Relaxed structures: P63/mmc Mo2GaC(0001) on Fm-3m MgS(100)

5 cells of Mo2GaC(0001) on 3 of MgS(100), with [1-100] along [001]; the film is strained by +2.0% and −1.8% in the plane and −0.1% along its normal. The learned potential PET-MAD placed the film on the substrate, for up to three pairs of terminations. DFT then relaxed up to 6 Å on each side of the interface, with the rest of the substrate held and the rest of the film rigid, and the same atoms of each slab alone.

The interface (10 C, 10 Ga, 21 Mg, 20 Mo and 21 S atoms), relaxed in r2SCAN+rVV10:
82
Lattice="3.6629 3.6629 0 -7.3259 3.6629 0 0 0 43.2" pbc="T T F"
S -1.833 1.828 7.033
S -5.496 5.491 7.033
S -1.833 5.491 7.033
Mg -3.666 3.662 7.216
Mg -0.003 3.662 7.216
Mg 3.66 3.662 7.216
Mg -1.832 1.831 9.644
Mg 1.831 1.831 9.644
Mg -1.832 5.494 9.644
S -3.664 3.66 9.724
S -0.001 3.66 9.724
S -3.664 7.323 9.724
Mg 0 0 12.288
S -1.832 1.831 12.288
S 1.832 1.831 12.288
Mg -3.663 3.663 12.288
Mg 0 3.663 12.288
S -1.831 5.494 12.288
S 0 0 14.878
Mg -1.832 1.831 14.878
Mg 1.832 1.831 14.878
S -3.663 3.663 14.878
S 0 3.663 14.878
Mg -1.831 5.494 14.878
Mg 0 0 17.468
S -1.832 1.831 17.468
S 1.831 1.831 17.468
Mg -3.663 3.663 17.468
Mg 0 3.663 17.468
S -1.831 5.494 17.468
Mg 1.793 1.793 19.992
Mg -1.832 1.865 20.076
S 0.051 3.637 20.064
S 3.632 3.632 20.114
S -3.69 3.713 20.066
Mg -1.799 5.493 20.078
S -1.792 1.823 22.579
S -1.842 5.531 22.583
Mg 3.458 3.461 22.697
Mg -3.566 3.553 22.718
Mg -0.106 3.761 22.717
S 1.628 1.63 23.342
Mo -1.783 2.533 25.143
Mo -1.114 5.541 25.143
Mo 0.422 0.426 25.322
Mo 1.154 3.224 25.261
Mo -4.099 4.821 25.262
C -3.502 3.05 26.278
C -0.613 3.823 26.276
C -1.339 0.873 26.357
C -2.783 5.99 26.353
C -5.711 5.273 26.519
Mo -2.291 4.287 27.502
Mo 0.624 5.033 27.507
Mo -0.149 2.131 27.557
Mo 2.839 2.84 27.614
Mo -5.197 3.509 27.559
Ga 0.401 0.404 29.634
Ga -1.796 2.602 29.634
Ga 1.134 3.334 29.634
Ga -3.994 4.8 29.634
Ga -1.064 5.532 29.634
Mo -0.103 2.101 31.728
Mo 2.827 2.834 31.728
Mo -5.231 3.567 31.728
Mo -2.301 4.299 31.728
Mo 0.63 5.032 31.728
C -1.335 0.872 32.91
C 1.595 1.604 32.91
C -3.533 3.069 32.91
C -0.603 3.802 32.91
C -2.8 6 32.91
Mo 0.369 0.375 34.072
Mo -1.829 2.572 34.072
Mo 1.101 3.305 34.072
Mo -4.027 4.77 34.072
Mo -1.097 5.503 34.072
Ga -0.123 2.087 36.158
Ga 2.807 2.82 36.158
Ga -5.251 3.552 36.158
Ga -2.321 4.285 36.158
Ga 0.61 5.017 36.158

The strained slab of P63/mmc Mo2GaC(0001) alone (10 C, 10 Ga and 20 Mo atoms), relaxed in r2SCAN+rVV10:
40
Lattice="3.6629 3.6629 0 -7.3259 3.6629 0 0 0 24" pbc="T T F"
Mo -1.855 2.534 6.564
Mo 1.075 3.267 6.564
Mo -6.983 3.999 6.564
Mo -4.053 4.732 6.564
Mo -1.122 5.465 6.564
C -1.358 0.831 7.66
C -3.555 3.028 7.66
C -0.625 3.761 7.66
C -5.753 5.226 7.66
C -2.823 5.959 7.66
Mo -0.138 2.052 8.867
Mo -5.266 3.517 8.867
Mo -2.336 4.25 8.867
Mo 0.594 4.983 8.867
Mo -4.534 6.448 8.867
Ga -1.831 2.559 10.942
Ga 1.1 3.291 10.942
Ga -6.959 4.024 10.942
Ga -4.028 4.757 10.942
Ga -1.098 5.489 10.942
Mo -0.137 2.058 13.037
Mo -5.266 3.524 13.037
Mo -2.335 4.256 13.037
Mo 0.595 4.989 13.037
Mo -4.533 6.454 13.037
C -1.37 0.829 14.218
C 1.561 1.561 14.218
C -3.567 3.026 14.218
C -0.637 3.759 14.218
C -2.835 5.957 14.218
Mo -1.864 2.53 15.38
Mo 1.067 3.262 15.38
Mo -6.992 3.995 15.38
Mo -4.061 4.727 15.38
Mo -1.131 5.46 15.38
Ga -0.157 2.044 17.466
Ga 2.773 2.777 17.466
Ga -5.285 3.509 17.466
Ga -2.355 4.242 17.466
Ga 0.575 4.974 17.466
